Relaxed structures: Ge/Si0.84375Ge0.15625 on Si0.03Ge0.97(001)

Each layer is strained to the substrate's lattice, and an alloy is one quasirandom cell.

Bulk Si0.84375Ge0.15625, strained in its (001) plane (5 Ge and 27 Si atoms), relaxed in r2SCAN+rVV10:
32
Lattice="7.9818 0 0 0 7.9818 0 0 0 10.6422" pbc="T T T"
Si 0.001 0.026 0.688
Ge 3.99 0.03 0.681
Si 0.025 3.966 0.665
Si 3.965 3.961 0.658
Si 1.974 0.011 2.021
Si 6.008 0.011 2.022
Si 1.999 3.979 1.999
Ge 5.983 3.978 2
Si 1.992 1.997 3.342
Si 2.017 5.984 3.309
Si 5.965 6.007 3.329
Si 5.99 1.973 3.363
Si 0.003 1.995 4.669
Si 3.988 1.991 4.662
Ge 0.004 5.987 4.665
Si 3.988 5.991 4.658
Si 0.003 0.029 6.008
Si 3.988 0.004 5.987
Si 0 3.963 6.001
Si 3.991 3.987 5.979
Si 1.999 0.011 7.312
Si 5.983 0.011 7.313
Si 1.995 3.981 7.305
Si 5.987 3.981 7.306
Si 1.995 1.997 8.642
Si 5.986 2 8.649
Si 1.991 5.986 8.594
Si 5.991 5.983 8.601
Ge 3.987 5.963 9.947
Si 0.004 1.993 9.975
Si 3.987 2.018 9.952
Ge 0.004 5.99 9.972

A superlattice of the two layers (56 Ge and 40 Si atoms), relaxed in r2SCAN:
96
Lattice="7.9818 0 0 0 7.9818 0 0 0 32.9302" pbc="T T T"
Ge 0.006 0.022 0.716
Ge 0 3.968 0.716
Ge 3.991 3.993 0.682
Ge 3.986 7.98 0.691
Ge 2.001 0.002 2.127
Ge 5.981 0.002 2.118
Ge 2.003 3.988 2.12
Ge 5.979 3.989 2.119
Ge 2.001 1.997 3.538
Ge 5.981 1.995 3.535
Ge 1.997 5.985 3.533
Ge 5.985 5.986 3.53
Ge 0 1.996 4.946
Ge 0 5.986 4.946
Ge 3.991 5.986 4.949
Ge 3.991 1.996 4.954
Ge 0 0 6.362
Ge -0.001 3.991 6.363
Ge 3.991 3.992 6.366
Ge 3.991 7.981 6.365
Ge 1.995 0 7.779
Ge 5.987 0 7.778
Ge 1.995 3.991 7.779
Ge 5.987 3.991 7.779
Ge 1.996 1.995 9.194
Ge 5.986 1.996 9.193
Ge 1.996 5.987 9.194
Ge 5.986 5.987 9.193
Ge 3.992 1.996 10.61
Ge 7.981 1.995 10.607
Ge 3.992 5.987 10.611
Ge 7.981 5.988 10.608
Ge 3.992 0.001 12.027
Ge 7.98 0 12.024
Ge 0 3.991 12.02
Ge 3.991 3.991 12.027
Ge 1.99 3.993 13.437
Ge 5.991 3.993 13.439
Ge 1.994 7.98 13.436
Ge 5.988 7.98 13.445
Ge 1.988 1.994 14.846
Ge 5.994 2 14.855
Ge 1.99 5.988 14.852
Ge 5.992 5.983 14.861
Ge 0.005 1.992 16.288
Ge 3.986 2.017 16.253
Ge 0.005 5.989 16.287
Ge 3.986 5.966 16.263
Si 0.025 3.989 17.639
Si 3.965 3.984 17.63
Si 0.001 0.002 17.663
Ge 3.99 0.008 17.656
Si 1.973 0.003 18.993
Si 6.009 0.003 18.995
Si 1.999 3.986 18.969
Ge 5.982 3.986 18.969
Si 1.992 1.998 20.306
Si 5.989 1.974 20.327
Si 2.017 5.983 20.286
Si 5.965 6.007 20.306
Si 0.003 1.994 21.633
Si 3.988 1.991 21.627
Ge 0.003 5.987 21.638
Si 3.988 5.991 21.631
Si 3.991 3.986 22.946
Si 0.004 0.03 22.975
Si 3.987 0.006 22.953
Si 0 3.961 22.967
Si 1.999 0.011 24.276
Si 5.983 0.011 24.278
Si 1.995 3.98 24.269
Si 5.987 3.98 24.27
Si 1.996 1.996 25.605
Si 5.986 2 25.611
Si 1.99 5.986 25.557
Si 5.992 5.983 25.564
Si 0.004 1.993 26.936
Si 3.987 2.017 26.913
Ge 0.004 5.989 26.934
Ge 3.987 5.962 26.908
Si 0.001 0.027 28.29
Ge 3.991 0.031 28.283
Si 0.025 3.965 28.268
Si 3.965 3.961 28.26
Si 1.974 0.012 29.623
Si 6.008 0.012 29.625
Si 1.999 3.977 29.6
Ge 5.983 3.976 29.601
Si 1.992 1.997 30.946
Si 2.019 5.983 30.904
Si 5.964 6.007 30.925
Si 5.99 1.973 30.968
Si 3.987 5.991 32.245
Si 0.004 1.996 32.267
Si 3.987 1.99 32.259
Ge 0.004 5.985 32.251
